Monoclinic Ir3S2Te4 from first principles

This crystal was built from Ir3Se2Te4 (C2/m; itself a constructed crystal) by replacing Se by S.

How was it computed?
Structure relaxed by r2SCAN in our DFT code. Also run on that structure: the hybrid HSE06 (our DFT code). Relaxed separately: PBEsol (our DFT code) and the machine-learned potential SevenNet-l3i5.

Computing times, on virtual CPUs of a shared AMD EPYC server
Method | k-points | One run
r2SCAN (our DFT code) | 8×7×8 | 91 s on 2 CPUs
r2SCAN (VASP) | 8×7×8 | not given
PBEsol (our DFT code) | 8×7×8 | 94 s on 1 CPU
MS1 (VASP) | 8×7×8 | not given
HSE06 (our DFT code) | 8×7×8 | 89 s on 16 CPUs
HSEsol (our DFT code) | 8×7×8 | 55 s on 16 CPUs
SevenNet-l3i5 | n/a | under 1 s on 1 CPU
One run is the wall time to compute the 9-atom cell from scratch, at fixed geometry with those k-points, plus any analysis of its bands, orbitals and charges, which differs between methods.

The formation energy's elemental references include the S8 molecule. HSE06 tends to make a metal's bands too wide and its moments too large, so a GGA is often nearer to measurement. The density of states is a broadened average over interpolated bands, and can be 20% or more from the value at the Fermi level itself. The k-mesh alone can make changes of about 3% in the density of states, so its trend here is hardly resolved.

Where are the atoms?
The crystal is monoclinic (C2/m). Its primitive cell in extended XYZ format, in Å:
9
Lattice="0 3.8885 0 -0.3212 0 5.2024 9.6372 -1.9442 -0.1673" pbc="T T T"
S 2.171 0 1.103
S 7.145 1.944 3.932
Te 4.028 0 3.789
Te 5.288 1.944 1.246
Te 8.651 0 1.29
Te 0.665 1.944 3.745
Ir 0 0 0
Ir 6.425 0 2.606
Ir 2.891 1.944 2.429

What is known of its stability?
At 0 K, SevenNet-l3i5 finds no imaginary vibration in a supercell of 72 atoms.

What does the calculation predict?
Property | r2SCAN | HSE06 | PBEsol | SevenNet-l3i5
Formation energy (eV/atom) | −0.373 | n/a | −0.328 | −0.275
Volume per atom (Å³) | 21.64 | n/a | 21.03 | 22.39
Bulk modulus (GPa) | n/a | n/a | n/a | 63
Density of states within 0.4 eV of E_F (states/eV per atom) | 0.20 | 0.15 | 0.21 | n/a

It has no band gap in r2SCAN, and the states at the Fermi level are mainly Ir d and S p. It has none in HSE06 or HSEsol either.